Relaxed structures from a DFT study of Zn(acac) adsorbed on Co(0001)

They can include metastable forms and reference structures, such as a clean host or a free molecule. Learned potentials proposed many of the starting structures, and made any amorphous part.

A slab (C5Co64H7O2Zn, net moment 103.4 μB), relaxed in rev-vdW-DF2 with the first 32 atoms held:
79
Lattice="9.913 0 0 -4.9565 8.5849 0 0 0 25" pbc="T T F"
Co 0 1.431 6
Co 2.478 1.431 6
Co 4.957 1.431 6
Co 7.435 1.431 6
Co -1.239 3.577 6
Co 1.239 3.577 6
Co 3.717 3.577 6
Co 6.196 3.577 6
Co -2.478 5.723 6
Co 0 5.723 6
Co 2.478 5.723 6
Co 4.957 5.723 6
Co -3.717 7.87 6
Co -1.239 7.87 6
Co 1.239 7.87 6
Co 3.717 7.87 6
Co 1.239 0.715 8.001
Co 3.717 0.715 8.001
Co 6.196 0.715 8.001
Co 8.674 0.715 8.001
Co 0 2.862 8.001
Co 2.478 2.862 8.001
Co 4.957 2.862 8.001
Co 7.435 2.862 8.001
Co -1.239 5.008 8.001
Co 1.239 5.008 8.001
Co 3.717 5.008 8.001
Co 6.196 5.008 8.001
Co -2.478 7.154 8.001
Co 0 7.154 8.001
Co 2.478 7.154 8.001
Co 4.957 7.154 8.001
Co 0.015 1.434 10.023
Co 2.478 1.425 10.049
Co 4.973 1.419 10.048
Co 7.421 1.417 10.041
Co -1.232 3.566 10.027
Co 1.245 3.582 10.048
Co 3.717 3.571 10.033
Co 6.2 3.575 10.031
Co -2.471 5.722 10.025
Co 0.015 5.723 10.048
Co 4.964 5.719 10.023
Co -3.708 7.871 10.028
Co -1.224 7.861 10.04
Co 3.726 7.859 10.024
Co 2.482 5.714 10.052
Co 1.247 7.876 10.071
Co 8.683 0.741 11.93
Co 1.217 0.71 12.008
Co 3.698 0.732 11.966
Co -0.006 2.859 11.973
Co 2.478 2.864 11.983
Co 4.954 2.877 11.964
Co 7.436 2.86 11.967
Co -1.269 4.984 11.952
Co 1.238 4.98 12.039
Co 3.758 4.99 11.973
Co 6.201 5.01 11.971
Co 4.987 7.134 11.974
Co -2.49 7.153 11.961
Co -0.052 7.161 12.036
Co 2.521 7.151 11.995
Co 6.173 0.754 12.097
O 1.319 6.521 13.516
C 0.322 7.305 14.009
Zn 4.021 7.917 13.972
C 5.545 0.165 14.156
H 4.625 0.74 14.335
H -0.849 5.609 14.654
C 6.662 0.705 14.868
H 5.732 2.676 14.964
H 7.522 2.663 15.027
C -0.621 6.637 14.973
H -1.561 7.202 15.056
O 7.694 0.024 15.238
C 6.608 2.134 15.341
H -0.148 6.599 15.973
H 6.597 2.132 16.444

A slab (C5Co64H7O2Zn, net moment 103.7 μB), relaxed in rev-vdW-DF2 with the first 32 atoms held:
79
Lattice="9.913 0 0 -4.9565 8.5849 0 0 0 25" pbc="T T F"
Co 0 1.431 6
Co 2.478 1.431 6
Co 4.957 1.431 6
Co 7.435 1.431 6
Co -1.239 3.577 6
Co 1.239 3.577 6
Co 3.717 3.577 6
Co 6.196 3.577 6
Co -2.478 5.723 6
Co 0 5.723 6
Co 2.478 5.723 6
Co 4.957 5.723 6
Co -3.717 7.87 6
Co -1.239 7.87 6
Co 1.239 7.87 6
Co 3.717 7.87 6
Co 1.239 0.715 8.001
Co 3.717 0.715 8.001
Co 6.196 0.715 8.001
Co 8.674 0.715 8.001
Co 0 2.862 8.001
Co 2.478 2.862 8.001
Co 4.957 2.862 8.001
Co 7.435 2.862 8.001
Co -1.239 5.008 8.001
Co 1.239 5.008 8.001
Co 3.717 5.008 8.001
Co 6.196 5.008 8.001
Co -2.478 7.154 8.001
Co 0 7.154 8.001
Co 2.478 7.154 8.001
Co 4.957 7.154 8.001
Co 0.008 1.43 10.047
Co 2.485 1.427 10.041
Co 4.966 1.426 10.036
Co 7.44 1.415 10.023
Co -1.227 3.57 10.022
Co 1.244 3.57 10.047
Co 3.721 3.572 10.036
Co 0.016 5.727 10.023
Co 2.486 5.719 10.04
Co -3.711 7.869 10.036
Co -1.231 7.863 10.036
Co 1.247 7.865 10.04
Co 3.725 7.865 10.039
Co 6.198 3.592 10.052
Co -2.49 5.713 10.052
Co 4.982 5.709 10.067
Co 7.444 2.816 11.929
Co -1.195 5.022 11.93
Co 1.24 0.723 11.985
Co 3.722 0.712 11.981
Co 6.2 0.711 11.979
Co 8.677 0.713 11.996
Co 4.954 2.845 11.969
Co -0.011 2.868 12.028
Co 2.472 2.857 11.985
Co 1.243 5.006 11.996
Co 3.709 5 11.973
Co -2.466 7.163 11.97
Co 0.006 7.152 11.979
Co 2.483 7.151 11.981
Co 4.959 7.165 11.973
Co 6.204 5.002 12.131
Zn -1.422 3.685 14.008
O 6.605 4.755 14.185
H 3.999 5.162 14.677
H 4.852 6.71 14.707
C 6.035 5.036 15.309
C 4.727 5.76 15.256
O -1.281 3.575 15.921
H 4.318 5.965 16.253
C 6.592 4.69 16.552
C -2.114 4.012 16.798
H 6.019 4.982 17.43
C -1.706 3.744 18.223
H 8.329 2.66 18.364
H -0.724 4.203 18.409
H 7.482 4.127 18.95

A slab (C5Co64H7O2Zn, net moment 103.2 μB), relaxed in rev-vdW-DF2 with the first 32 atoms held:
79
Lattice="9.913 0 0 -4.9565 8.5849 0 0 0 25" pbc="T T F"
Co 0 1.431 6
Co 2.478 1.431 6
Co 4.957 1.431 6
Co 7.435 1.431 6
Co -1.239 3.577 6
Co 1.239 3.577 6
Co 3.717 3.577 6
Co 6.196 3.577 6
Co -2.478 5.723 6
Co 0 5.723 6
Co 2.478 5.723 6
Co 4.957 5.723 6
Co -3.717 7.87 6
Co -1.239 7.87 6
Co 1.239 7.87 6
Co 3.717 7.87 6
Co 1.239 0.715 8.001
Co 3.717 0.715 8.001
Co 6.196 0.715 8.001
Co 8.674 0.715 8.001
Co 0 2.862 8.001
Co 2.478 2.862 8.001
Co 4.957 2.862 8.001
Co 7.435 2.862 8.001
Co -1.239 5.008 8.001
Co 1.239 5.008 8.001
Co 3.717 5.008 8.001
Co 6.196 5.008 8.001
Co -2.478 7.154 8.001
Co 0 7.154 8.001
Co 2.478 7.154 8.001
Co 4.957 7.154 8.001
Co 0.007 1.43 10.022
Co 2.489 1.427 10.025
Co 4.959 1.422 10.045
Co 7.436 1.425 10.032
Co -1.231 3.572 10.033
Co 1.248 3.573 10.025
Co 3.724 3.586 10.037
Co 6.201 3.588 10.047
Co -2.489 5.707 10.041
Co 0.001 5.726 10.028
Co 2.492 5.727 10.048
Co -3.715 7.87 10.024
Co -1.223 7.872 10.023
Co 1.253 7.859 10.05
Co 4.972 5.716 10.07
Co 3.718 7.865 10.051
Co -2.447 7.143 11.93
Co 1.24 0.746 11.972
Co 3.705 0.696 12.005
Co 6.202 0.709 11.98
Co 8.682 0.754 11.968
Co 2.474 2.846 11.959
Co 4.966 2.831 11.961
Co 7.45 2.848 11.965
Co 0.009 2.859 11.973
Co -1.235 5.002 11.967
Co 1.207 4.989 11.951
Co 3.702 4.952 12.035
Co -0.001 7.146 11.974
Co 2.457 7.161 12.044
Co 4.979 7.184 11.993
Co 6.222 4.965 12.101
O 3.824 6.475 13.513
C 4.001 5.218 14.005
Zn -3.526 8.104 13.969
C 5.387 4.73 14.162
H 5.426 3.645 14.342
H 1.943 5.042 14.635
C 6.408 5.426 14.88
H 7.65 3.636 14.974
C 2.947 4.741 14.968
H 2.977 3.647 15.071
H -1.381 5.194 15.053
O -3.575 6.661 15.25
C -2.297 4.665 15.357
H 3.141 5.19 15.961
H -2.313 4.65 16.459

A slab (C5Co64H7O2Zn, net moment 103.8 μB), relaxed in rev-vdW-DF2 with the first 32 atoms held:
79
Lattice="9.913 0 0 -4.9565 8.5849 0 0 0 25" pbc="T T F"
Co 0 1.431 6
Co 2.478 1.431 6
Co 4.957 1.431 6
Co 7.435 1.431 6
Co -1.239 3.577 6
Co 1.239 3.577 6
Co 3.717 3.577 6
Co 6.196 3.577 6
Co -2.478 5.723 6
Co 0 5.723 6
Co 2.478 5.723 6
Co 4.957 5.723 6
Co -3.717 7.87 6
Co -1.239 7.87 6
Co 1.239 7.87 6
Co 3.717 7.87 6
Co 1.239 0.715 8.001
Co 3.717 0.715 8.001
Co 6.196 0.715 8.001
Co 8.674 0.715 8.001
Co 0 2.862 8.001
Co 2.478 2.862 8.001
Co 4.957 2.862 8.001
Co 7.435 2.862 8.001
Co -1.239 5.008 8.001
Co 1.239 5.008 8.001
Co 3.717 5.008 8.001
Co 6.196 5.008 8.001
Co -2.478 7.154 8.001
Co 0 7.154 8.001
Co 2.478 7.154 8.001
Co 4.957 7.154 8.001
Co 0.008 1.425 10.04
Co 2.488 1.423 10.037
Co 4.966 1.426 10.041
Co 7.444 1.426 10.041
Co -1.232 3.572 10.039
Co 1.248 3.571 10.034
Co 3.729 3.573 10.039
Co 6.205 3.572 10.041
Co -2.469 5.717 10.047
Co 0.006 5.721 10.035
Co 2.49 5.721 10.038
Co 4.963 5.718 10.047
Co -3.71 7.867 10.047
Co -1.23 7.865 10.041
Co 1.249 7.864 10.041
Co 3.726 7.865 10.043
Co 1.243 0.719 11.996
Co 3.721 0.716 11.982
Co 6.202 0.713 11.981
Co 8.682 0.716 11.985
Co 0.008 2.857 11.984
Co 2.483 2.858 11.981
Co 4.958 2.859 11.982
Co 7.445 2.859 11.982
Co -1.23 5.003 11.993
Co 1.248 5.007 11.973
Co 3.715 5.002 11.999
Co 6.199 5.004 11.987
Co 0.007 7.148 11.98
Co 2.483 7.148 11.984
Co -2.474 7.153 11.986
Co 4.96 7.151 11.989
Zn 1.32 3.594 14.07
O 0.175 4.671 15.256
O 2.287 2.717 15.528
C 0.263 4.667 16.535
C 2.091 2.969 16.771
H -0.521 6.622 16.88
H -1.724 5.331 16.953
C -0.694 5.596 17.236
C 1.155 3.882 17.288
H 2.807 1.113 17.547
H 4.022 2.394 17.48
C 2.967 2.188 17.716
H -0.593 5.563 18.327
H 1.112 3.986 18.371
H 2.773 2.426 18.768

A slab (C5Co64H7O2Zn, net moment 103.1 μB), relaxed in rev-vdW-DF2 with the first 32 atoms held:
79
Lattice="9.913 0 0 -4.9565 8.5849 0 0 0 25" pbc="T T F"
Co 0 1.431 6
Co 2.478 1.431 6
Co 4.957 1.431 6
Co 7.435 1.431 6
Co -1.239 3.577 6
Co 1.239 3.577 6
Co 3.717 3.577 6
Co 6.196 3.577 6
Co -2.478 5.723 6
Co 0 5.723 6
Co 2.478 5.723 6
Co 4.957 5.723 6
Co -3.717 7.87 6
Co -1.239 7.87 6
Co 1.239 7.87 6
Co 3.717 7.87 6
Co 1.239 0.715 8.001
Co 3.717 0.715 8.001
Co 6.196 0.715 8.001
Co 8.674 0.715 8.001
Co 0 2.862 8.001
Co 2.478 2.862 8.001
Co 4.957 2.862 8.001
Co 7.435 2.862 8.001
Co -1.239 5.008 8.001
Co 1.239 5.008 8.001
Co 3.717 5.008 8.001
Co 6.196 5.008 8.001
Co -2.478 7.154 8.001
Co 0 7.154 8.001
Co 2.478 7.154 8.001
Co 4.957 7.154 8.001
Co 2.472 1.416 10.033
Co 4.97 1.416 10.035
Co -1.236 3.571 10.011
Co 1.252 3.569 10.016
Co 3.719 3.56 10.026
Co 6.187 3.568 10.016
Co -2.48 5.718 10.019
Co 0.008 5.719 10.018
Co 2.483 5.728 10.021
Co 4.961 5.727 10.022
Co -1.234 7.868 10.026
Co 0.002 1.421 10.064
Co 7.44 1.421 10.064
Co -3.732 7.864 10.062
Co 1.261 7.867 10.062
Co 3.722 7.888 10.082
Co 0.012 2.928 11.943
Co 7.423 2.926 11.942
Co 3.719 0.706 11.96
Co 2.477 2.848 11.96
Co 4.96 2.849 11.96
Co -1.235 5.042 11.963
Co 1.235 4.998 11.957
Co 3.721 4.959 11.953
Co 6.208 4.996 11.96
Co -2.463 7.147 11.951
Co -0.009 7.149 11.952
Co 2.488 7.075 12.044
Co 4.959 7.072 12.046
Co 1.24 0.719 12.051
Co 6.199 0.721 12.054
Co 8.678 0.83 12.157
O 0.147 0.426 13.683
O 7.292 0.407 13.679
C 3.73 7.017 13.933
Zn -1.254 3.658 13.985
C 2.425 7.67 13.974
C 5.028 7.686 13.972
H 3.736 6.026 14.399
H -2.835 7.51 14.611
H 0.375 7.467 14.608
C -3.837 7.18 14.93
C 1.381 7.152 14.93
H 1.407 6.056 14.995
H 6.065 6.084 14.994
H -4.031 7.601 15.933
H 1.567 7.577 15.933
